Relaxed structures from a DFT study of these cases:
- an O vacancy with added 2 H near the interface of amorphous Al2O3 on amorphous In3GaZn2O8
- an O vacancy near the interface of amorphous Al2O3 on amorphous In3GaZn2O8

They can include metastable forms and reference structures, such as a clean host or a free molecule. Learned potentials proposed many of the starting structures, and made any amorphous part.

A periodic cell (Al52Ga10H2In30O157Zn20, charge +4), relaxed in r2SCAN:
271
Lattice="11 0 0 0 11 0 0 0 26.1985" pbc="T T T"
O 7.526 9.461 0.248
O 0.307 10.124 0.207
In 8.252 3.467 0.383
In 2.534 3.809 0.586
O 5.568 7.141 0.596
Zn 3.534 0.415 0.748
Zn 6.876 0.205 0.796
O 9.257 5.138 0.965
Ga 5.737 5.26 1.028
In 3.502 7.468 1.05
In 9.384 9.152 1.081
O 5.993 3.199 1.178
O 1.358 7.786 1.177
O 3.862 5.235 1.412
In 0.076 6.109 1.365
Zn 0.053 2.56 1.553
O 9.215 2.223 1.744
O 3.269 9.725 1.668
O 3.307 2.112 1.888
Zn 1.341 9.758 1.92
O 1.076 4.038 2.271
O 9.406 7.505 2.394
O 5.845 0.109 2.459
O 0.872 0.874 2.505
Zn 8.463 5.72 2.638
O 8.81 10.547 2.587
In 5.307 2.134 2.801
O 6.534 5.642 2.758
O 4.035 7.309 3.118
Ga 10.32 0.231 3.364
Ga 2.331 1.621 3.411
Zn 4.162 5.238 3.391
In 4.365 9.574 3.418
Zn 8.897 2.782 3.538
O 0.548 6.565 3.589
O 0.163 9.519 3.561
O 7.174 2.021 3.895
O 9.465 4.559 3.994
Zn 2.312 7.18 4.049
Ga 10.178 7.798 4.085
In 7.299 10.743 4.138
O 3.591 0.489 4.205
O 4.699 3.565 4.259
In 0.682 4.507 4.288
O 6.128 9.005 4.309
In 6.462 6.962 4.501
O 10.036 1.497 4.633
O 2.693 5.405 4.841
O 1.797 2.635 4.864
O 8.568 7.218 5.037
O 2.883 8.823 4.952
Zn 1.142 9.625 5.23
In 6.394 2.946 5.578
O 6.89 5.049 5.639
O 8.701 10.208 5.779
O 6.319 0.595 5.901
O 10.912 8.184 5.877
Zn 4.308 0.578 5.967
In 8.995 5.086 6.006
In 3.247 3.876 6.054
O 0.142 4.836 6.305
O 5.322 7.063 6.332
In 9.206 1.079 6.523
Zn 1.223 1.619 6.455
O 4.65 2.408 6.685
O 8.213 3.013 6.742
In 3.825 8.313 6.711
O 1.425 10.683 6.769
Zn 0.445 6.607 6.908
In 8.947 8.44 6.905
Zn 5.942 5.508 7.258
O 4.338 10.199 7.456
O 10.734 1.806 7.621
O 9.427 6.478 7.607
O 2.204 2.88 7.68
O 1.98 7.785 7.787
In 6.517 10.747 7.766
O 4.314 4.786 8.085
Ga 1.034 9.512 8.099
O 7.264 8.86 8.171
O 8.251 0.755 8.477
In 4.04 2.654 8.665
O 10.344 9.095 8.699
In 8.036 2.917 8.845
O 7.019 4.848 8.874
In 0.45 3.076 9.033
O 5.431 1.006 9.23
Zn 8.826 5.734 9.262
In 3.878 10.591 9.545
Zn 2.311 7.152 9.557
O 9.645 4.01 9.701
O 1.916 9.873 9.694
In 5.21 5.287 9.993
In 6.934 8.466 10.172
O 4.788 8.9 10.239
O 2.896 1.453 10.315
O 1.798 4.023 10.27
Ga 10.373 8.202 10.355
In 9.017 0.219 10.454
O 10.683 1.514 10.51
O 8.77 7.269 10.471
Zn 1.164 0.381 10.631
O 4.79 3.357 10.582
O 0.707 6.985 10.637
O 7.842 2.067 10.812
O 3.424 6.266 10.791
Zn 5.962 1.797 11.04
O 6.239 6.683 11.16
O 7.359 10.221 11.187
Ga 3.061 3.078 11.28
O 10.232 9.654 11.541
In 9.325 3.05 11.885
In 1.297 5.34 11.859
In 4.497 7.633 11.929
Zn 8.031 6.368 12.14
H 2.909 0.665 12.432
O 2.039 0.224 12.505
O 7.899 4.539 12.499
O 10.904 4.005 12.61
O 5.18 1.215 12.712
Zn 6.177 10.538 12.718
O 2.862 4.05 12.764
O 9.873 1.245 13.212
O 5.481 8.831 13.192
O 8.437 7.838 13.322
Ga 9.829 9.066 13.279
H 2.489 6.833 13.612
O 3.157 7.549 13.598
Ga 0.623 1.185 13.698
O 0.453 8.294 13.768
In 2.186 9.454 13.774
O 1.053 5.721 14.001
Ga 5.849 2.031 14.241
O 5.635 3.873 14.164
Al 7.503 4.233 14.199
O 7.661 2.434 14.44
Al 0.1 4.222 14.414
Zn 3.78 4.266 14.387
O 1.022 2.674 14.601
In 6.968 8.517 14.643
O 6.679 10.669 14.678
O 9.375 4.566 14.832
O 1.035 10.836 14.817
O 9.398 9.907 14.872
Al 0.581 7.054 15.033
In 8.947 0.976 15.2
O 7.193 5.724 15.283
O 3.02 9.369 15.681
O 3.948 5.82 15.768
Al 8.88 5.854 15.937
O 10.042 7.202 15.882
O 5.213 1.54 15.96
Al 3.588 7.674 16.038
O 5.506 7.673 15.983
O 3.024 3.5 16.215
O 1.874 6.983 16.192
Al 6.158 0.062 16.328
O 0.674 4.429 16.322
Al 5.685 5.833 16.326
Al 1.156 2.636 16.425
Al 9.669 8.941 16.359
Al 1.744 10.473 16.425
O 10.264 2.139 16.593
Al 2.313 5.205 16.557
O 7.96 8.5 16.625
O 7.807 0.35 16.92
O 1.952 1.144 16.935
Al 4.477 2.821 16.989
O 0.203 9.626 17.041
O 5.609 4.196 17.178
O 5.418 9.828 17.355
Al 9.406 3.349 17.515
O 8.733 4.993 17.457
Al 6.461 8.252 17.53
O 7.741 2.784 17.936
O 3.788 7.767 17.904
O 6.547 6.378 17.953
Al 7.085 4.451 18.151
O 2.516 10.215 18.209
O 2.422 5.306 18.338
Al 4.051 9.432 18.405
Al 7.766 1.135 18.486
O 4.092 2.037 18.501
O 1.275 2.689 18.725
Al 2.411 1.151 18.751
Al 0.751 9.588 18.77
Al 2.643 6.939 18.964
O 6.305 0.516 19.229
O 9.952 3.416 19.211
O 1.248 7.944 19.197
Al 1.216 4.394 19.292
O 6.735 8.526 19.276
O 9.242 0.851 19.417
O 10.101 9.075 19.393
O 0.75 0.267 19.535
O 0 5.646 19.511
Al 10.777 1.864 19.573
Al 7.145 6.79 19.702
O 7.401 4.737 19.889
Al 10.601 7.385 19.948
Al 4.943 1.522 20.023
Al 9.352 4.984 20.008
O 8.875 6.757 19.962
O 4.446 9.354 20.171
Al 9.385 10.335 20.34
O 3.23 0.863 20.439
Al 6.282 9.96 20.376
O 3.391 6.736 20.538
O 1.916 4.278 20.95
O 5.872 6.39 20.888
O 5.823 2.813 20.974
O 7.878 10.216 21.131
O 0.404 1.954 21.267
Al 6.054 4.629 21.334
Al 4.771 7.756 21.305
Al 0.894 0.228 21.497
O 5.442 0.345 21.454
O 1.956 9.807 21.53
Al 3.686 10.435 21.548
O 9.729 4.665 21.715
Al 2.944 5.52 21.723
O 0.056 7.392 21.666
O 10.341 10.464 21.779
O 6.106 8.776 21.985
Al 1.366 3.079 22.144
Al 6.407 1.647 22.299
O 4.346 4.579 22.252
Al 1.612 8.162 22.409
O 8.092 2.182 22.638
Al 0.077 5.752 22.593
O 3.561 8.315 22.556
Al 7.494 9.534 22.718
O 7.119 4.803 22.822
O 1.858 6.336 22.821
Al 8.669 3.904 22.905
O 2.758 2.401 23.015
O 0.636 4.073 23.325
O 0.96 0.462 23.431
O 3.879 10.876 23.365
Al 4.123 3.386 23.537
O 8.943 8.872 23.508
Al 10.392 10.01 23.466
O 6.982 0.057 23.617
O 5.55 2.351 23.71
Al 2.584 0.88 23.919
O 0.688 8.825 23.878
O 10.005 5.878 24.005
O 4.983 6.471 24.036
Al 8.415 1.405 24.248
Al 6.509 5.739 24.225
Al 4.102 7.93 24.186
Al 5.343 10.8 24.378
O 9.224 3.361 24.54
Al 9.256 7.361 24.485
O 9.765 0.32 24.588
O 7.544 7.071 24.837
O 5.36 9.089 24.811
Al 10.909 4.071 24.92
O 3.989 3.406 25.308
O 2.781 8.073 25.327
Al 0.426 0.717 25.373
O 2.239 0.75 25.594
Al 5.654 2.597 25.615
O 6.539 4.57 25.561
Al 0.996 8.455 25.636
O 7.409 1.752 25.681
O 0.324 2.466 25.807
Al 6.53 8.187 25.8
O 5.132 0.768 25.857
O 10.247 7.795 25.876
O 1.003 5.039 25.959

A periodic cell (Al52Ga10H2In30O157Zn20, charge +4), relaxed in r2SCAN:
271
Lattice="11 0 0 0 11 0 0 0 26.1985" pbc="T T T"
O 7.518 9.461 0.242
O 0.308 10.126 0.204
In 8.262 3.468 0.365
In 2.528 3.801 0.581
O 5.572 7.138 0.611
Zn 3.535 0.409 0.747
Zn 6.866 0.201 0.799
O 9.254 5.14 0.97
Ga 5.731 5.251 1.029
In 3.502 7.463 1.048
In 9.378 9.159 1.073
O 5.984 3.192 1.175
O 1.357 7.786 1.18
O 3.855 5.229 1.411
In 0.069 6.113 1.359
Zn 0.046 2.566 1.544
O 9.209 2.223 1.741
O 3.26 9.72 1.667
O 3.296 2.106 1.891
Zn 1.332 9.76 1.919
O 1.072 4.035 2.274
O 9.386 7.512 2.387
O 5.821 0.109 2.459
O 0.855 0.876 2.499
Zn 8.447 5.727 2.631
O 8.786 10.552 2.579
In 5.295 2.137 2.796
O 6.521 5.626 2.763
O 4.021 7.299 3.124
Ga 10.298 0.24 3.349
Ga 2.309 1.623 3.41
Zn 4.132 5.224 3.389
In 4.34 9.571 3.424
Zn 8.874 2.783 3.53
O 0.522 6.564 3.587
O 0.138 9.524 3.554
O 7.157 2.017 3.9
O 9.442 4.557 3.99
Zn 2.288 7.173 4.037
Ga 10.153 7.801 4.076
In 7.271 10.739 4.13
O 3.54 0.468 4.215
O 4.67 3.553 4.262
In 0.656 4.504 4.285
O 6.103 8.998 4.309
In 6.423 6.953 4.494
O 10.019 1.496 4.63
O 2.667 5.401 4.842
O 1.771 2.632 4.868
O 2.849 8.814 4.949
O 8.536 7.216 5.025
Zn 1.113 9.63 5.223
In 6.358 2.936 5.579
O 6.856 5.042 5.641
O 8.652 10.217 5.784
O 6.253 0.584 5.878
O 10.876 8.191 5.872
Zn 4.247 0.566 5.977
In 8.962 5.084 5.996
In 3.214 3.873 6.06
O 0.108 4.837 6.301
O 5.281 7.05 6.332
In 9.184 1.086 6.514
Zn 1.186 1.621 6.457
O 4.611 2.398 6.691
O 8.177 3.007 6.742
In 3.778 8.295 6.708
O 1.395 10.682 6.769
Zn 0.409 6.61 6.9
In 8.905 8.439 6.885
Zn 5.909 5.497 7.26
O 4.296 10.172 7.484
O 10.703 1.8 7.635
O 9.388 6.483 7.596
O 2.167 2.879 7.685
In 6.47 10.754 7.742
O 1.933 7.781 7.793
O 4.274 4.779 8.086
O 7.189 8.849 8.129
Ga 0.991 9.514 8.1
O 8.206 0.748 8.454
In 4.001 2.639 8.669
O 10.291 9.112 8.695
In 8.002 2.911 8.847
O 6.978 4.839 8.877
In 0.425 3.078 9.045
O 5.393 0.987 9.234
Zn 8.796 5.72 9.241
Zn 2.237 7.137 9.569
In 3.835 10.579 9.572
O 9.611 4.002 9.692
O 1.872 9.863 9.698
In 5.151 5.278 9.994
In 6.843 8.437 10.104
O 2.853 1.446 10.318
O 1.769 4.038 10.28
Ga 10.326 8.192 10.344
In 8.995 0.185 10.396
O 8.706 7.274 10.434
O 4.74 8.956 10.428
O 10.641 1.5 10.507
O 4.757 3.341 10.582
O 0.629 6.945 10.623
Zn 1.116 0.356 10.66
O 7.823 2.035 10.809
O 3.368 6.269 10.806
Zn 5.936 1.793 11.032
O 6.182 6.667 11.152
O 7.365 10.165 11.157
Ga 3.016 3.075 11.277
O 10.23 9.657 11.519
In 9.335 2.996 11.88
In 1.311 5.358 11.913
In 4.426 7.583 12.031
Zn 8.073 6.309 12.083
H 2.866 0.718 12.423
O 2.004 0.274 12.527
O 7.933 4.509 12.503
O 10.938 3.912 12.6
H 6.853 8.285 12.574
O 5.208 1.166 12.719
Zn 6.285 10.559 12.74
O 2.876 4.035 12.771
O 6.032 8.583 13.007
O 9.878 1.198 13.251
O 8.508 7.801 13.279
Ga 9.887 9.063 13.266
Ga 0.636 1.185 13.722
O 0.509 8.307 13.713
O 3.415 7.815 13.77
In 2.231 9.491 13.809
O 0.985 5.671 13.984
O 5.666 3.89 14.133
Ga 5.835 2.056 14.231
Al 7.536 4.213 14.208
O 7.657 2.395 14.432
Al 0.1 4.18 14.411
Zn 3.817 4.347 14.362
O 1.037 2.659 14.636
O 6.575 10.558 14.692
In 7.225 8.525 14.817
O 0.994 10.818 14.844
O 9.378 4.491 14.851
O 9.338 9.828 14.892
Al 0.651 7.052 14.952
In 8.995 0.986 15.234
O 7.252 5.726 15.291
O 4.01 5.84 15.728
O 10.095 7.186 15.832
Al 3.635 7.713 15.836
O 3.057 9.458 15.751
O 5.203 1.553 15.941
Al 8.95 5.817 15.94
O 5.6 7.706 15.962
O 1.924 7.002 16.126
O 3.041 3.532 16.208
Al 6.123 0.067 16.322
O 0.686 4.44 16.339
Al 5.726 5.862 16.323
Al 9.75 8.898 16.408
Al 1.757 10.495 16.448
Al 1.19 2.662 16.454
Al 2.337 5.239 16.529
O 10.282 2.13 16.622
O 8.059 8.477 16.786
O 7.785 0.365 16.882
O 1.98 1.161 16.944
Al 4.487 2.848 16.98
O 0.234 9.634 17.07
O 5.638 4.208 17.157
O 5.454 9.835 17.386
Al 9.423 3.349 17.53
O 8.765 5 17.476
Al 6.468 8.251 17.574
O 3.83 7.766 17.844
O 7.753 2.79 17.927
O 6.56 6.379 17.968
Al 7.101 4.461 18.15
O 2.526 10.239 18.248
O 2.447 5.322 18.314
Al 4.049 9.421 18.369
Al 7.774 1.135 18.465
O 4.112 2.058 18.495
O 1.283 2.703 18.718
Al 2.431 1.164 18.759
Al 0.79 9.594 18.801
Al 2.694 6.955 18.921
O 6.323 0.529 19.229
O 9.945 3.406 19.229
O 1.281 7.936 19.188
Al 1.255 4.412 19.278
O 6.74 8.518 19.314
O 9.251 0.839 19.395
O 10.136 9.073 19.407
O 0.758 0.281 19.549
O 0.019 5.638 19.511
Al 10.784 1.867 19.576
Al 7.167 6.784 19.721
O 7.412 4.744 19.892
Al 10.629 7.379 19.945
Al 4.96 1.537 20.014
Al 9.37 4.982 20.012
O 8.899 6.756 19.966
O 4.45 9.365 20.157
Al 9.394 10.332 20.335
O 3.246 0.891 20.441
Al 6.285 9.972 20.375
O 3.421 6.738 20.51
O 1.945 4.28 20.936
O 5.895 6.399 20.911
O 5.834 2.825 20.973
O 7.887 10.216 21.129
O 0.41 1.966 21.271
Al 6.065 4.637 21.339
Al 4.78 7.771 21.287
Al 0.895 0.238 21.505
O 5.452 0.357 21.451
O 1.966 9.819 21.526
Al 3.694 10.454 21.53
O 9.736 4.669 21.723
Al 2.965 5.532 21.704
O 0.07 7.396 21.664
O 10.342 10.472 21.782
O 6.099 8.794 21.994
Al 1.385 3.09 22.135
Al 6.408 1.662 22.293
O 4.358 4.588 22.253
Al 1.625 8.165 22.404
O 3.565 8.299 22.55
O 8.096 2.174 22.644
Al 0.091 5.756 22.591
Al 7.501 9.532 22.713
O 7.129 4.797 22.829
O 1.874 6.336 22.806
Al 8.678 3.894 22.905
O 2.768 2.404 23.013
O 0.655 4.08 23.319
O 0.966 0.465 23.434
O 3.885 10.874 23.355
Al 4.128 3.395 23.537
O 8.948 8.868 23.504
Al 10.397 10.005 23.464
O 6.991 0.048 23.626
O 5.554 2.356 23.709
Al 2.594 0.882 23.916
O 0.697 8.826 23.875
O 10.033 5.888 24.011
O 4.986 6.459 24.067
Al 8.395 1.368 24.243
Al 6.517 5.733 24.23
Al 4.101 7.918 24.181
Al 5.344 10.788 24.374
O 9.235 3.378 24.542
Al 9.261 7.36 24.484
O 9.767 0.313 24.587
O 7.55 7.067 24.84
O 5.353 9.079 24.814
Al 10.917 4.082 24.909
O 3.991 3.404 25.308
O 2.781 8.065 25.326
Al 0.432 0.72 25.365
O 2.245 0.749 25.591
Al 5.654 2.591 25.614
O 6.546 4.566 25.567
Al 0.999 8.456 25.635
O 7.41 1.749 25.68
O 0.335 2.472 25.802
Al 6.526 8.179 25.799
O 5.132 0.761 25.851
O 10.249 7.799 25.877
O 1.005 5.043 25.962

A periodic cell (Al52Ga10H2In30O157Zn20, charge +4), relaxed in r2SCAN:
271
Lattice="11 0 0 0 11 0 0 0 26.1985" pbc="T T T"
O 7.51 9.455 0.237
O 0.322 10.131 0.203
In 8.289 3.479 0.317
In 2.518 3.79 0.555
O 5.579 7.115 0.605
Zn 3.543 0.4 0.74
Zn 6.859 0.195 0.803
Ga 5.724 5.229 1.024
O 9.238 5.159 0.983
In 3.508 7.453 1.05
In 9.373 9.169 1.066
O 5.969 3.19 1.161
O 1.36 7.788 1.197
O 3.845 5.219 1.401
In 0.057 6.122 1.359
Zn 0.035 2.586 1.526
O 9.199 2.234 1.726
O 3.251 9.718 1.667
O 3.281 2.103 1.884
Zn 1.321 9.762 1.926
O 1.057 4.049 2.273
O 9.344 7.538 2.399
O 5.79 0.108 2.457
O 0.829 0.883 2.475
Zn 8.41 5.75 2.624
O 8.752 10.568 2.56
In 5.279 2.142 2.778
O 6.487 5.612 2.777
O 4.003 7.293 3.134
Ga 10.271 0.257 3.318
Ga 2.279 1.626 3.391
Zn 4.098 5.214 3.374
In 4.301 9.571 3.439
Zn 8.838 2.798 3.504
O 0.481 6.58 3.592
O 0.107 9.542 3.561
O 7.132 2.021 3.899
O 9.397 4.566 3.984
Zn 2.254 7.173 4.016
Ga 10.115 7.816 4.082
In 7.23 10.735 4.112
O 3.472 0.453 4.221
O 4.631 3.54 4.253
In 0.608 4.516 4.273
O 6.065 8.992 4.318
In 6.362 6.942 4.505
O 9.994 1.502 4.612
O 1.721 2.632 4.845
O 2.636 5.402 4.83
O 2.795 8.806 4.949
O 8.488 7.211 5.032
Zn 1.071 9.641 5.24
In 6.311 2.941 5.57
O 6.802 5.05 5.668
O 6.182 0.586 5.848
O 8.576 10.216 5.784
O 10.818 8.211 5.892
Zn 4.183 0.574 5.978
In 3.162 3.852 6.022
In 8.921 5.104 5.986
O 0.059 4.869 6.281
Zn 1.106 1.633 6.428
O 5.227 7.044 6.362
In 9.13 1.095 6.471
O 4.564 2.408 6.698
O 8.137 3.014 6.713
In 3.695 8.264 6.715
O 1.347 10.698 6.795
Zn 0.38 6.62 6.931
In 8.842 8.431 6.873
Zn 5.857 5.487 7.296
O 4.239 10.15 7.473
O 10.632 1.793 7.627
O 2.1 2.893 7.641
O 9.351 6.496 7.618
In 6.415 10.728 7.693
O 1.855 7.813 7.814
O 4.239 4.772 8.145
O 7.144 8.84 8.135
Ga 0.913 9.54 8.119
O 8.142 0.746 8.396
In 3.912 2.65 8.667
In 7.98 2.901 8.811
O 10.198 9.207 8.76
O 6.932 4.811 8.921
In 0.418 3.008 9.065
O 5.348 0.959 9.19
Zn 8.763 5.684 9.242
In 3.783 10.558 9.548
O 9.592 3.958 9.671
Zn 2.213 7.478 9.717
O 1.841 9.731 9.751
In 5.063 5.237 10.048
In 6.775 8.403 10.099
In 9.035 0.108 10.238
O 2.799 1.387 10.202
O 1.804 3.949 10.274
O 8.643 7.255 10.432
Ga 10.26 8.178 10.363
O 4.684 8.934 10.437
O 10.663 1.416 10.489
O 4.701 3.274 10.623
O 0.579 6.959 10.63
O 7.825 1.966 10.78
Zn 1.137 0.249 10.873
Zn 5.952 1.78 10.882
O 3.278 6.326 10.857
O 7.356 10.176 11.078
O 6.124 6.632 11.179
Ga 2.947 2.918 11.316
O 10.2 9.646 11.534
In 9.344 2.919 11.822
In 1.416 5.377 11.839
Zn 8.069 6.272 12.075
In 4.412 7.589 12.086
O 10.921 3.991 12.412
O 7.969 4.47 12.502
O 2.076 0.391 12.595
H 6.868 8.197 12.595
O 5.245 1.158 12.729
Zn 6.516 10.524 12.742
H 4.296 0.924 12.765
O 2.874 3.96 12.776
O 6.066 8.582 12.997
O 9.968 1.33 13.297
O 8.514 7.773 13.281
Ga 9.91 9.033 13.277
Ga 0.768 1.226 13.713
O 0.554 8.319 13.695
O 3.378 7.846 13.796
In 2.235 9.604 13.782
O 0.996 5.613 14.013
O 5.662 3.867 14.118
Al 0.025 4.156 14.155
Al 7.546 4.203 14.198
Ga 5.893 2.071 14.354
O 7.694 2.383 14.428
Zn 3.795 4.369 14.373
O 0.987 2.767 14.672
O 6.527 10.601 14.673
In 7.236 8.546 14.823
O 9.429 4.487 14.861
Al 0.69 7.052 14.915
O 9.322 9.835 14.869
O 0.943 10.865 14.898
In 9.121 1.029 15.267
O 7.27 5.705 15.272
O 4.03 5.837 15.738
O 3.028 9.447 15.744
O 10.12 7.212 15.772
Al 3.621 7.703 15.835
Al 8.968 5.859 15.906
O 5.193 1.555 15.983
O 5.62 7.711 15.951
O 1.908 6.942 16.143
O 3.015 3.563 16.217
Al 5.745 5.864 16.333
Al 6.154 0.078 16.356
Al 9.772 8.909 16.393
Al 1.196 2.629 16.486
Al 1.764 10.503 16.459
Al 2.298 5.22 16.633
O 10.362 2.071 16.669
O 8.081 8.48 16.773
O 7.824 0.393 16.852
O 2.069 1.167 16.926
O 0.612 4.333 16.865
Al 4.481 2.888 17.005
O 5.704 4.189 17.144
O 0.244 9.636 17.078
O 5.47 9.835 17.385
Al 9.722 3.526 17.463
O 8.846 5.098 17.464
Al 6.488 8.248 17.569
O 3.825 7.768 17.832
O 7.976 2.857 17.856
O 6.586 6.387 17.949
Al 7.217 4.451 18.105
O 2.543 10.245 18.248
Al 7.869 1.215 18.423
O 2.498 5.322 18.385
Al 4.06 9.416 18.372
O 4.154 2.078 18.501
Al 2.487 1.158 18.772
O 1.369 2.62 18.798
Al 0.802 9.601 18.811
Al 2.706 6.964 18.95
O 6.403 0.581 19.188
O 10.13 3.489 19.224
Al 1.14 4.393 19.172
O 1.311 7.968 19.221
O 6.764 8.522 19.299
O 9.293 0.885 19.415
O 10.138 9.089 19.399
O 0.014 5.725 19.502
O 0.773 0.25 19.589
Al 10.844 1.866 19.587
Al 7.186 6.787 19.714
O 7.466 4.744 19.859
Al 5.016 1.538 19.993
Al 9.399 5.029 20.035
O 8.897 6.795 20.04
Al 10.634 7.42 19.972
O 4.485 9.369 20.15
Al 9.425 10.363 20.334
O 3.313 0.873 20.425
Al 6.326 9.983 20.352
O 3.451 6.762 20.523
O 1.873 4.312 20.895
O 5.916 6.39 20.893
O 5.877 2.833 20.953
O 7.917 10.217 21.122
O 0.405 1.946 21.305
Al 6.081 4.638 21.319
Al 4.808 7.765 21.298
O 5.511 0.359 21.429
Al 0.9 0.228 21.526
Al 3.727 10.45 21.527
O 1.996 9.832 21.552
O 9.755 4.669 21.738
Al 2.954 5.514 21.652
O 0.097 7.419 21.683
O 10.355 10.453 21.798
O 6.132 8.783 21.984
Al 1.387 3.108 22.103
O 4.354 4.571 22.208
Al 6.422 1.683 22.275
Al 1.658 8.171 22.411
Al 0.136 5.767 22.584
O 3.599 8.322 22.557
O 8.112 2.148 22.674
Al 7.535 9.509 22.695
O 7.142 4.779 22.813
O 1.918 6.346 22.792
Al 8.693 3.872 22.905
O 2.77 2.396 22.979
O 0.7 4.096 23.317
O 3.915 10.894 23.343
O 0.971 0.448 23.459
Al 4.126 3.393 23.509
O 8.971 8.859 23.512
Al 10.423 9.994 23.48
O 7.009 0.004 23.644
O 5.561 2.358 23.69
Al 2.607 0.886 23.905
O 0.722 8.817 23.891
O 10.111 5.919 24.023
O 5.006 6.441 24.043
Al 8.348 1.26 24.238
Al 6.536 5.717 24.216
Al 4.107 7.889 24.182
Al 5.352 10.762 24.377
Al 9.285 7.357 24.488
O 9.773 0.298 24.602
O 9.26 3.461 24.55
O 7.57 7.05 24.835
O 5.349 9.057 24.821
Al 10.936 4.134 24.889
O 3.99 3.4 25.284
O 2.79 8.038 25.333
Al 0.448 0.733 25.359
O 2.265 0.764 25.585
Al 5.659 2.594 25.595
O 6.548 4.55 25.554
Al 1.011 8.451 25.645
O 7.416 1.747 25.67
O 5.144 0.754 25.844
O 0.357 2.494 25.792
Al 6.534 8.159 25.793
O 10.254 7.804 25.896
O 1.017 5.067 25.97
